Relaxed structures from a DFT study of Si at the coincidence interface of Al(111) with Ti-terminated TiN(111)

They can include metastable forms and reference structures, such as a clean host or a free molecule. Learned potentials proposed many of the starting structures, and made any amorphous part.

A periodic cell (255 Al and 1 Si atoms), relaxed in r2SCAN:
256
Lattice="15.9786 0 0 0 15.9786 0 0 0 15.9786" pbc="T T T"
Al 3.993 0 0.001
Al 7.997 0 0.001
Si 11.981 0.002 0.002
Al 15.969 0 0
Al 1.994 1.997 0.001
Al 5.993 1.997 0.001
Al 9.995 1.989 -0.001
Al 13.971 1.988 -0.001
Al 3.993 3.993 0.001
Al 7.992 3.991 0
Al 11.983 3.989 0
Al 15.973 3.99 -0.001
Al 1.996 5.991 0.001
Al 5.991 5.991 0.001
Al 9.987 5.991 0.001
Al 13.979 5.991 0
Al 3.994 7.99 0
Al 7.989 7.99 0.001
Al 11.983 7.99 0
Al 15.977 7.99 0
Al 1.996 9.988 0
Al 5.991 9.988 0
Al 9.987 9.989 0
Al 13.979 9.989 0
Al 3.993 11.986 0
Al 7.992 11.989 0.002
Al 11.983 11.991 0.001
Al 15.974 11.989 0.001
Al 1.995 13.982 0
Al 5.993 13.982 0.001
Al 9.995 13.991 0.002
Al 13.972 13.991 0.001
Al 1.995 0.001 1.997
Al 5.993 0.001 1.997
Al 9.994 -0.001 1.989
Al 13.972 -0.001 1.989
Al 3.994 1.998 1.998
Al 7.992 1.997 1.997
Al 11.983 1.988 1.988
Al 15.975 1.997 1.998
Al 1.996 3.994 1.997
Al 5.991 3.994 1.997
Al 9.987 3.992 1.997
Al 13.979 3.991 1.997
Al 3.994 5.992 1.996
Al 7.99 5.991 1.997
Al 11.983 5.991 1.996
Al 15.977 5.992 1.997
Al 1.997 7.99 1.997
Al 5.991 7.99 1.997
Al 9.986 7.99 1.998
Al 13.98 7.99 1.997
Al -0.001 9.988 1.997
Al 3.994 9.988 1.997
Al 7.989 9.988 1.997
Al 11.983 9.99 1.997
Al 1.995 11.985 1.997
Al 5.992 11.985 1.997
Al 9.986 11.987 1.997
Al 13.98 11.987 1.997
Al 3.994 13.981 1.998
Al 7.991 13.982 1.997
Al 11.984 13.993 1.987
Al 15.976 13.982 1.997
Al 3.994 0.001 3.994
Al 7.992 -0.001 3.991
Al 11.983 -0.001 3.988
Al 15.974 -0.001 3.991
Al 1.996 1.996 3.994
Al 5.991 1.996 3.994
Al 9.987 1.996 3.992
Al 13.979 1.997 3.992
Al -0.001 3.995 3.995
Al 3.994 3.995 3.995
Al 7.988 3.994 3.995
Al 11.983 3.991 3.991
Al 1.996 5.992 3.994
Al 5.992 5.992 3.994
Al 9.987 5.992 3.994
Al 13.979 5.992 3.994
Al -0.001 7.99 3.994
Al 3.994 7.99 3.994
Al 7.988 7.991 3.994
Al 11.983 7.99 3.994
Al 1.996 9.987 3.994
Al 5.992 9.987 3.994
Al 9.986 9.989 3.994
Al 13.98 9.988 3.994
Al -0.001 11.984 3.995
Al 3.994 11.984 3.995
Al 7.989 11.985 3.994
Al 11.983 11.99 3.99
Al 1.995 13.982 3.994
Al 5.993 13.982 3.994
Al 9.986 13.983 3.992
Al 13.98 13.983 3.992
Al 1.996 0 5.992
Al 5.992 0.001 5.992
Al 9.987 0 5.991
Al 13.979 0 5.991
Al 3.994 1.996 5.992
Al 7.99 1.997 5.992
Al 11.983 1.996 5.991
Al 15.977 1.996 5.992
Al 1.996 3.994 5.993
Al 5.992 3.994 5.993
Al 9.987 3.994 5.992
Al 13.979 3.994 5.992
Al -0.001 5.992 5.993
Al 3.994 5.992 5.993
Al 7.988 5.992 5.993
Al 11.983 5.992 5.992
Al 1.996 7.99 5.992
Al 5.992 7.99 5.992
Al 9.986 7.99 5.993
Al 13.98 7.99 5.993
Al -0.001 9.988 5.992
Al 3.994 9.988 5.991
Al 7.989 9.988 5.992
Al 11.983 9.988 5.991
Al 1.996 11.986 5.992
Al 5.992 11.985 5.992
Al 9.986 11.985 5.991
Al 13.98 11.985 5.991
Al -0.002 13.983 5.991
Al 3.994 13.982 5.992
Al 7.989 13.982 5.991
Al 11.983 13.982 5.991
Al 3.994 0 7.99
Al 7.99 0 7.99
Al 11.983 0 7.99
Al 15.977 0 7.99
Al 1.997 1.997 7.99
Al 5.991 1.996 7.99
Al 9.986 1.997 7.99
Al 13.98 1.997 7.99
Al -0.001 3.994 7.991
Al 3.994 3.994 7.99
Al 7.988 3.994 7.991
Al 11.983 3.993 7.99
Al 1.996 5.992 7.991
Al 5.992 5.992 7.991
Al 9.986 5.992 7.99
Al 13.98 5.992 7.99
Al 0 7.989 7.99
Al 3.994 7.989 7.99
Al 7.988 7.989 7.99
Al 11.983 7.99 7.99
Al 1.996 9.987 7.989
Al 5.992 9.987 7.989
Al 9.986 9.987 7.989
Al 13.98 9.987 7.99
Al -0.001 11.985 7.989
Al 3.994 11.985 7.989
Al 7.989 11.985 7.989
Al 11.983 11.986 7.99
Al 1.997 13.982 7.989
Al 5.991 13.983 7.989
Al 9.986 13.982 7.99
Al 13.98 13.982 7.99
Al 1.996 0 9.988
Al 5.992 0 9.989
Al 9.987 0 9.989
Al 13.979 0 9.989
Al 3.994 1.997 9.988
Al 7.989 1.996 9.989
Al 11.983 1.996 9.989
Al 15.977 1.996 9.989
Al 1.996 3.993 9.988
Al 5.992 3.994 9.988
Al 9.986 3.994 9.989
Al 13.98 3.994 9.989
Al -0.001 5.991 9.988
Al 3.994 5.991 9.988
Al 7.989 5.991 9.988
Al 11.983 5.991 9.988
Al 1.996 7.989 9.987
Al 5.992 7.988 9.987
Al 9.986 7.989 9.987
Al 13.98 7.989 9.987
Al -0.001 9.987 9.987
Al 3.994 9.987 9.987
Al 7.989 9.987 9.987
Al 11.983 9.987 9.988
Al 1.996 11.986 9.987
Al 5.992 11.986 9.987
Al 9.987 11.985 9.988
Al 13.979 11.985 9.988
Al 3.994 13.982 9.987
Al 7.99 13.982 9.988
Al 11.983 13.983 9.989
Al 15.977 13.982 9.988
Al 3.993 -0.001 11.986
Al 7.992 0.001 11.989
Al 11.983 0.001 11.992
Al 15.974 0.001 11.99
Al 1.995 1.996 11.986
Al 5.993 1.997 11.986
Al 9.986 1.996 11.988
Al 13.98 1.996 11.987
Al -0.001 3.994 11.985
Al 3.994 3.994 11.985
Al 7.989 3.994 11.985
Al 11.983 3.989 11.99
Al 1.996 5.992 11.986
Al 5.992 5.992 11.986
Al 9.986 5.991 11.986
Al 13.98 5.991 11.986
Al -0.001 7.988 11.985
Al 3.994 7.989 11.985
Al 7.989 7.989 11.985
Al 11.983 7.99 11.986
Al 1.996 9.986 11.986
Al 5.992 9.987 11.986
Al 9.986 9.987 11.985
Al 13.979 9.987 11.985
Al 0 11.984 11.984
Al 3.994 11.985 11.985
Al 7.988 11.984 11.984
Al 11.983 11.989 11.989
Al 1.996 13.982 11.985
Al 5.992 13.982 11.985
Al 9.987 13.982 11.988
Al 13.98 13.981 11.988
Al 1.994 0 13.983
Al 5.993 0 13.983
Al 9.994 0.002 13.991
Al 13.971 0.001 13.991
Al 3.994 1.998 13.982
Al 7.991 1.997 13.983
Al 11.984 1.987 13.993
Al 15.976 1.997 13.983
Al 1.995 3.994 13.982
Al 5.992 3.994 13.983
Al 9.986 3.991 13.984
Al 13.98 3.992 13.984
Al 3.994 5.991 13.982
Al 7.989 5.991 13.983
Al 11.983 5.99 13.983
Al 15.977 5.991 13.983
Al 1.996 7.989 13.983
Al 5.991 7.989 13.983
Al 9.986 7.99 13.982
Al 13.98 7.989 13.982
Al 3.994 9.987 13.983
Al 7.989 9.988 13.983
Al 11.983 9.988 13.983
Al 15.977 9.988 13.983
Al 1.996 11.985 13.983
Al 5.991 11.985 13.983
Al 9.987 11.988 13.982
Al 13.98 11.987 13.982
Al 3.994 13.981 13.982
Al 7.992 13.982 13.982
Al 11.983 13.992 13.992
Al 15.975 13.982 13.982

A periodic cell (256 Al and 1 Si atoms), relaxed in r2SCAN:
257
Lattice="15.9786 0 0 0 15.9786 0 0 0 15.9786" pbc="T T T"
Al 8.001 0.001 0.008
Al 11.975 0 0.008
Al 6.013 2 0.005
Al 9.988 2 0.009
Al 13.963 1.999 0.004
Al 7.999 4.001 0.01
Al 11.975 4.001 0.01
Al 1.998 6.013 0.008
Al 5.989 5.988 0.009
Al 9.987 5.997 0.012
Al 13.986 5.988 0.009
Al -0.001 8.001 0.011
Al 3.998 8.001 0.011
Al 7.992 7.992 0.009
Al 11.982 7.993 0.009
Al 1.998 9.988 0.01
Al 5.998 9.989 0.008
Al 9.988 9.987 0.008
Al 13.977 9.989 0.008
Al -0.001 11.973 0.007
Al 3.997 11.974 0.007
Al 7.993 11.985 0.008
Al 11.982 11.984 0.008
Al 1.998 13.961 0.003
Al 5.99 13.989 0.007
Al 9.988 13.981 0.007
Al 13.985 13.989 0.005
Si 2.007 1.986 1.28
Al 9.987 0.003 2.005
Al 7.99 2.001 2.013
Al 11.989 2.001 2.012
Al 6.022 4.037 2.01
Al 9.987 3.999 2.011
Al 13.955 4.036 2.009
Al 4.033 6.024 2.007
Al 8.004 6.007 2.008
Al 11.973 6.006 2.007
Al 15.941 6.022 2.007
Al 1.998 7.994 2.012
Al 6.005 8.003 2.006
Al 9.988 7.998 2.007
Al 13.97 8.003 2.005
Al 0.001 9.989 2.008
Al 3.996 9.989 2.008
Al 7.998 9.989 2.003
Al 11.977 9.989 2.004
Al 1.998 11.988 2.013
Al 6.007 11.975 2.005
Al 9.988 11.982 2
Al 13.969 11.976 2.005
Al 4.036 13.954 2.008
Al 8.001 13.972 2.003
Al 11.975 13.973 2.003
Al 15.938 13.954 2.008
Al 6.022 15.943 2.009
Al 13.956 15.943 2.009
Al 15.721 2.002 2.15
Al 1.997 4.258 2.142
Al 4.266 2.001 2.151
Al 1.996 15.709 2.155
Al 2.001 1.998 4.014
Al 9.988 2.001 4.007
Al 4.02 4.024 4.049
Al 8.006 4.009 4.011
Al 11.971 4.008 4.01
Al 15.956 4.022 4.049
Al 6.004 6.007 4.013
Al 9.988 6.003 4.004
Al 13.972 6.007 4.013
Al 4.007 8.007 4.009
Al 7.995 7.999 4.003
Al 11.981 7.998 4.003
Al 15.968 8.007 4.009
Al 1.999 9.989 4.005
Al 6.004 9.99 4.003
Al 9.988 9.993 4.002
Al 13.972 9.99 4.003
Al 4.008 11.973 4.01
Al 7.997 11.981 4.004
Al 11.98 11.982 4.004
Al 15.968 11.974 4.01
Al 6.003 13.975 4.01
Al 9.989 13.974 4
Al 13.973 13.976 4.01
Al 4.021 15.957 4.047
Al 8.004 15.969 4.01
Al 11.972 15.97 4.009
Al 15.954 15.959 4.047
Al 6.073 1.999 4.086
Al 13.906 1.999 4.084
Al 1.998 6.069 4.082
Al 1.998 13.903 4.088
Al 4.002 1.999 6.016
Al 8.019 2 6.022
Al 11.958 2 6.022
Al 15.975 1.998 6.015
Al 1.998 4.002 6.015
Al 6.008 4.005 6.022
Al 9.988 4.003 6.003
Al 13.968 4.006 6.021
Al 4.003 6.009 6.019
Al 7.996 6.001 6.004
Al 11.979 6.001 6.004
Al 15.971 6.008 6.019
Al 1.999 8.02 6.024
Al 5.999 7.997 6.003
Al 9.988 7.998 6.001
Al 13.976 7.998 6.003
Al 4.004 9.989 6.002
Al 7.994 9.991 5.999
Al 11.982 9.991 5.999
Al 15.972 9.99 6.002
Al 1.999 11.96 6.025
Al 6.001 11.982 5.999
Al 9.988 11.984 5.998
Al 13.976 11.982 5.999
Al 4.006 13.971 6.02
Al 7.993 13.976 6
Al 11.984 13.977 6
Al 15.971 13.97 6.02
Al 1.998 15.976 6.018
Al 6.009 15.971 6.019
Al 9.988 15.974 6
Al 13.967 15.971 6.019
Al -0.001 -0.001 8.003
Al 3.998 -0.001 8.004
Al 1.999 1.999 8.005
Al 6 2 8.002
Al 9.988 2 7.999
Al 13.976 2 8.001
Al -0.001 3.999 8.003
Al 3.998 3.999 8.004
Al 8 4.003 7.998
Al 11.976 4.003 7.998
Al 1.998 6.001 8.001
Al 6.003 6.004 7.999
Al 9.988 5.997 8.001
Al 13.973 6.004 7.999
Al 4.002 8.001 7.999
Al 7.994 7.997 8.003
Al 11.982 7.997 8.002
Al 15.973 8.001 7.999
Al 1.999 9.989 7.999
Al 5.999 9.99 7.997
Al 9.987 9.99 7.997
Al 13.976 9.99 7.997
Al 4.004 11.978 7.997
Al 7.994 11.982 7.995
Al 11.982 11.982 7.994
Al 15.972 11.978 7.997
Al 1.999 13.977 8.003
Al 6.004 13.974 7.997
Al 9.988 13.979 7.993
Al 13.973 13.974 7.997
Al 7.999 15.973 7.998
Al 11.977 15.973 7.998
Al 1.999 0.002 9.997
Al 0.001 1.999 9.998
Al 3.996 1.999 9.997
Al 8.017 2 9.976
Al 11.958 2 9.975
Al 1.998 3.995 9.994
Al 6.01 4.007 9.979
Al 9.988 4.004 9.997
Al 13.965 4.007 9.978
Al 4.004 6.009 9.978
Al 7.994 6 9.998
Al 11.98 6 9.997
Al 15.971 6.009 9.979
Al 1.998 8.017 9.974
Al 6 7.996 9.998
Al 9.987 7.996 9.997
Al 13.975 7.996 9.998
Al 4.004 9.989 9.992
Al 7.994 9.987 9.994
Al 11.981 9.988 9.993
Al 15.971 9.989 9.992
Al 1.999 11.959 9.975
Al 6 11.98 9.992
Al 9.987 11.979 9.99
Al 13.975 11.98 9.992
Al 4.005 13.968 9.978
Al 7.996 13.977 9.991
Al 11.979 13.977 9.99
Al 15.971 13.968 9.978
Al 6.008 15.972 9.977
Al 9.988 15.974 9.989
Al 13.967 15.971 9.976
Al 6.069 2 11.918
Al 13.904 2 11.916
Al 1.998 6.073 11.916
Al 1.998 13.907 11.916
Al 4.022 15.951 11.948
Al 15.952 15.952 11.948
Al 1.998 1.999 12.034
Al 9.987 1.997 11.989
Al 4.024 4.026 11.951
Al 8.004 4.007 11.988
Al 11.969 4.007 11.987
Al 15.951 4.025 11.952
Al 6.004 6.005 11.985
Al 9.987 6.004 11.995
Al 13.972 6.005 11.984
Al 4.007 8.006 11.985
Al 7.995 7.995 11.994
Al 11.98 7.996 11.993
Al 15.968 8.007 11.984
Al 1.999 9.988 11.988
Al 6.004 9.987 11.992
Al 9.987 9.984 11.99
Al 13.971 9.987 11.992
Al 4.006 11.969 11.984
Al 7.994 11.979 11.991
Al 11.982 11.979 11.991
Al 15.969 11.969 11.983
Al 6.005 13.97 11.982
Al 9.987 13.973 11.99
Al 13.97 13.97 11.981
Al 8.005 15.971 11.985
Al 11.969 15.971 11.984
Al 4.237 2.002 13.843
Al 15.734 2.002 13.841
Al 1.998 4.242 13.838
Al 1.998 15.738 13.842
Al 9.987 0 13.985
Al 7.995 1.999 13.983
Al 11.978 1.999 13.982
Al 6.025 4.031 13.985
Al 9.987 3.998 13.989
Al 13.948 4.03 13.984
Al 4.03 6.026 13.985
Al 7.998 6.004 13.994
Al 11.977 6.005 13.993
Al 15.945 6.028 13.984
Al 1.998 7.996 13.982
Al 6.005 8 13.991
Al 9.987 7.996 13.993
Al 13.97 8 13.991
Al -0.002 9.987 13.987
Al 3.998 9.988 13.988
Al 7.997 9.986 13.992
Al 11.977 9.986 13.991
Al 1.998 11.977 13.981
Al 6.003 11.975 13.99
Al 9.987 11.979 13.99
Al 13.971 11.975 13.99
Al 15.945 13.949 13.983
Al 4.029 13.952 13.984
Al 8.001 13.973 13.989
Al 11.974 13.972 13.989
Al 6.024 15.946 13.984
Al 13.948 15.946 13.983
Al 1.995 2.006 14.969
Al 0.052 0.054 15.971
Al 3.943 0.058 15.976
Al 0.046 3.947 15.97
Al 3.947 3.944 15.975

A periodic cell (76 Al, 36 N, 1 Si and 48 Ti atoms), relaxed in r2SCAN with the first 37 atoms held:
161
Lattice="9.8873 2.4465 0 -7.0623 7.3394 0 0 0 23.5013" pbc="T T T"
N 0.51 1.651 18.989
N 8.289 2.084 19.009
N -2.309 2.472 18.959
N 5.453 2.889 18.996
N 2.589 3.69 18.996
N -0.232 4.516 18.959
N -3.041 5.292 18.959
N 4.726 5.708 18.989
N -5.85 6.094 19.009
N 1.867 6.548 19.009
N -0.931 7.368 18.989
N -3.736 8.148 18.996
Ti -0.648 2.906 20.138
Ti -3.495 3.637 20.138
Ti -1.439 5.737 20.138
Ti 3.514 6.868 20.136
Ti -6.95 7.361 20.136
Ti 0.68 7.838 20.136
Ti 4.964 1.277 20.159
Ti 2.175 2.038 20.159
Ti 7.121 3.331 20.173
Ti 4.229 4.073 20.159
Ti 1.371 4.913 20.173
Ti -4.187 6.482 20.173
Al 6.525 2.104 22.445
Al 3.789 2.462 22.415
Al 0.879 2.618 22.442
Al 5.379 4.905 22.442
Al 2.732 5.011 22.445
Al -1.953 7.204 22.442
Al -4.951 7.612 22.445
Al -1.913 2.465 22.463
Al -0.424 4.862 22.463
Al -3.245 4.953 22.463
Al 9.144 2.446 22.593
Al 1.126 7.108 22.593
Al 3.923 7.619 22.593
Al -0.505 1.643 1.301
Al 5.146 1.627 1.289
Al 2.329 1.671 1.292
Al -1.899 4.092 1.292
Al 0.961 4.093 1.283
Al 3.774 4.082 1.298
Al 6.563 4.06 1.282
Al -0.47 6.521 1.299
Al -3.335 6.564 1.274
Al 5.172 6.555 1.306
Al 2.396 6.523 1.355
Al -6.16 6.582 1.355
Al 0.893 8.939 1.352
Al 0.905 0.844 3.62
Al -0.504 3.273 3.588
Al 2.319 3.278 3.623
Al 5.127 3.275 3.608
Al 7.943 3.279 3.603
Al -4.742 5.736 3.615
Al -1.924 5.735 3.585
Al 0.905 5.709 3.61
Al 3.738 5.717 3.629
Al 6.549 5.723 3.586
Al -3.336 8.183 3.608
Al -0.524 8.167 3.627
Al 2.312 8.173 3.631
Al -1.959 2.477 5.904
Al 0.879 2.475 5.931
Al 6.499 2.469 5.92
Al 9.339 2.489 5.894
Al -3.36 4.914 5.907
Al -0.55 4.9 5.894
Al 5.117 4.911 5.931
Al 0.874 7.343 5.917
Al -4.772 7.375 5.929
Al -1.962 7.363 5.928
Al 3.691 7.352 5.931
Al 3.696 2.47 5.966
Al 2.293 4.918 5.954
Al -6.26 6.59 8.146
Al 0.8 8.958 8.133
Al -0.629 1.651 8.221
Al 0.877 4.07 8.216
Al 6.491 4.102 8.238
Al -0.554 6.473 8.176
Al -3.401 6.565 8.24
Al 5.11 6.617 8.203
Al 5.073 1.603 8.285
Al 2.237 1.676 8.287
Al -1.972 4.093 8.258
Al 3.739 4.127 8.262
Al 2.281 6.548 8.335
Al 0.534 1.614 10.639
Al -2.283 2.495 10.618
Al 5.465 2.951 10.624
Al 2.517 3.696 10.62
Al -0.248 4.565 10.613
Al -3.017 5.275 10.626
Al -0.84 7.436 10.633
Al -3.674 8.136 10.623
Al 8.349 2.106 10.657
Al 4.69 5.698 10.652
Al -5.817 6.06 10.672
Si 1.932 6.558 10.84
Ti 4.984 1.256 12.844
Ti 2.157 2.062 12.845
Ti 0.042 0.028 12.87
Ti -0.666 2.884 12.855
Ti 7.096 3.287 12.855
Ti -3.508 3.694 12.859
Ti 4.261 4.095 12.854
Ti 1.445 4.932 12.853
Ti -1.384 5.743 12.857
Ti -4.202 6.549 12.855
Ti 3.553 6.952 12.876
Ti 0.754 7.772 12.858
N 1.686 0.429 14.027
N -1.142 1.248 14.019
N 6.625 1.661 14.025
N 3.798 2.468 14.025
N 0.976 3.282 14.02
N -1.852 4.103 14.013
N 5.912 4.507 14.02
N -4.674 4.916 14.027
N 3.085 5.321 14.033
N 0.268 6.145 14.024
N -2.555 6.962 14.021
N 2.387 8.179 14.034
Ti 3.327 0.838 15.237
Ti 0.503 1.652 15.238
Ti 8.274 2.064 15.241
Ti -2.321 2.467 15.234
Ti 5.445 2.878 15.238
Ti 2.618 3.692 15.239
Ti -0.207 4.51 15.235
Ti -3.03 5.321 15.236
Ti 4.738 5.726 15.241
Ti -5.854 6.136 15.244
Ti -0.912 7.366 15.236
Ti 1.909 6.549 15.25
N 0.034 0.018 16.509
N 4.973 1.249 16.508
N 2.15 2.055 16.508
N -0.674 2.875 16.496
N 7.093 3.286 16.503
N -3.506 3.686 16.497
N 4.26 4.095 16.509
N 1.434 4.913 16.505
N -1.386 5.733 16.497
N -4.207 6.539 16.505
N 3.554 6.948 16.51
N 0.732 7.774 16.509
Ti -1.144 1.238 17.779
Ti 6.623 1.662 17.775
Ti 3.792 2.464 17.776
Ti 0.969 3.275 17.773
Ti -1.859 4.095 17.762
Ti 5.905 4.501 17.774
Ti -4.692 4.904 17.779
Ti 3.071 5.316 17.777
Ti 0.258 6.143 17.779
Ti -2.564 6.953 17.773
Ti -5.381 7.754 17.776
Ti 2.379 8.173 17.784

A periodic cell (76 Al, 36 N, 1 Si and 48 Ti atoms), relaxed in r2SCAN with the first 37 atoms held:
161
Lattice="9.8873 2.4465 0 -7.0623 7.3394 0 0 0 23.5013" pbc="T T T"
N 0.51 1.651 18.989
N 8.289 2.084 19.009
N -2.309 2.472 18.959
N 5.453 2.889 18.996
N 2.589 3.69 18.996
N -0.232 4.516 18.959
N -3.041 5.292 18.959
N 4.726 5.708 18.989
N -5.85 6.094 19.009
N 1.867 6.548 19.009
N -0.931 7.368 18.989
N -3.736 8.148 18.996
Ti -0.648 2.906 20.138
Ti -3.495 3.637 20.138
Ti -1.439 5.737 20.138
Ti 3.514 6.868 20.136
Ti -6.95 7.361 20.136
Ti 0.68 7.838 20.136
Ti 4.964 1.277 20.159
Ti 2.175 2.038 20.159
Ti 7.121 3.331 20.173
Ti 4.229 4.073 20.159
Ti 1.371 4.913 20.173
Ti -4.187 6.482 20.173
Al 6.525 2.104 22.445
Al 3.789 2.462 22.415
Al 0.879 2.618 22.442
Al 5.379 4.905 22.442
Al 2.732 5.011 22.445
Al -1.953 7.204 22.442
Al -4.951 7.612 22.445
Al -1.913 2.465 22.463
Al -0.424 4.862 22.463
Al -3.245 4.953 22.463
Al 9.144 2.446 22.593
Al 1.126 7.108 22.593
Al 3.923 7.619 22.593
Al -0.491 1.697 1.298
Al 2.346 1.726 1.286
Al 5.16 1.687 1.294
Al -1.877 4.145 1.294
Al 0.977 4.149 1.273
Al 3.791 4.14 1.297
Al 6.58 4.12 1.291
Al -6.146 6.636 1.348
Al -3.315 6.622 1.277
Al -0.456 6.577 1.295
Al 5.189 6.611 1.308
Al 2.407 6.585 1.361
Al 0.901 9 1.356
Al 0.933 0.939 3.614
Al 3.753 0.935 3.613
Al -0.478 3.371 3.597
Al 2.339 3.366 3.609
Al 5.144 3.371 3.608
Al 7.973 3.374 3.602
Al -4.71 5.833 3.602
Al -1.899 5.822 3.591
Al 0.927 5.803 3.612
Al 3.759 5.811 3.624
Al 6.574 5.816 3.586
Al -0.508 8.264 3.619
Al 2.334 8.266 3.634
Al -1.92 2.614 5.903
Al 0.909 2.61 5.944
Al 6.531 2.615 5.895
Al 9.379 2.619 5.891
Al -3.321 5.044 5.911
Al 2.327 5.033 5.928
Al -0.515 5.057 5.938
Al 5.147 5.051 5.924
Al -4.734 7.509 5.927
Al -1.922 7.486 5.945
Al 0.884 7.479 5.905
Al 3.747 7.498 5.897
Al 3.724 2.6 5.963
Al 2.338 6.737 8.129
Al 0.855 9.153 8.1
Al -0.583 1.834 8.22
Al 5.102 1.787 8.226
Al 0.926 4.281 8.239
Al 6.516 4.267 8.22
Al -3.357 6.707 8.232
Al -6.201 6.769 8.16
Al 5.149 6.769 8.219
Al 2.27 1.844 8.307
Al -1.921 4.266 8.271
Al 3.757 4.295 8.268
Al -0.502 6.7 8.367
Al 0.545 1.551 10.637
Al -2.281 2.482 10.621
Al 5.496 2.94 10.616
Al 2.538 3.669 10.622
Al -0.277 4.501 10.645
Al -3.03 5.292 10.624
Al 4.712 5.698 10.641
Al -3.631 8.14 10.611
Al 8.297 2.059 10.674
Al 1.841 6.516 10.68
Al 4.057 8.476 10.655
Si -0.863 7.296 10.823
Ti 2.16 2.04 12.842
Ti 4.257 4.08 12.846
Ti -2.069 8.569 12.833
Ti -0.67 2.86 12.858
Ti 7.093 3.282 12.864
Ti -3.504 3.682 12.859
Ti 1.437 4.893 12.864
Ti -1.382 5.726 12.873
Ti -4.208 6.537 12.856
Ti 3.549 6.935 12.867
Ti -7.031 7.34 12.863
Ti 0.725 7.756 12.87
N -1.144 1.23 14.023
N 6.622 1.646 14.029
N 3.797 2.454 14.021
N 0.974 3.264 14.024
N -1.855 4.08 14.022
N 5.907 4.495 14.02
N -4.683 4.902 14.021
N 3.083 5.306 14.026
N 0.262 6.127 14.035
N -2.559 6.947 14.025
N -5.381 7.754 14.024
N 2.385 8.163 14.032
Ti 3.325 0.826 15.235
Ti 0.503 1.64 15.236
Ti 8.272 2.052 15.242
Ti -2.324 2.454 15.238
Ti 5.443 2.866 15.236
Ti 2.615 3.681 15.238
Ti -0.208 4.496 15.242
Ti -3.038 5.309 15.239
Ti 4.734 5.715 15.237
Ti -5.856 6.123 15.24
Ti 1.909 6.536 15.245
Ti -0.916 7.356 15.248
N 0.032 0.009 16.509
N 4.97 1.242 16.509
N 2.15 2.047 16.508
N -0.676 2.865 16.498
N 7.091 3.278 16.505
N -3.508 3.679 16.497
N 4.258 4.087 16.508
N 1.434 4.905 16.506
N -1.389 5.725 16.5
N -4.21 6.532 16.504
N 3.553 6.94 16.509
N 0.731 7.766 16.511
Ti -1.144 1.234 17.779
Ti 6.622 1.659 17.777
Ti 3.791 2.461 17.775
Ti 0.97 3.271 17.774
Ti -1.86 4.091 17.764
Ti 5.905 4.499 17.773
Ti -4.693 4.901 17.779
Ti 3.07 5.312 17.776
Ti 0.258 6.139 17.78
Ti -2.565 6.95 17.774
Ti -5.382 7.75 17.776
Ti 2.378 8.169 17.783
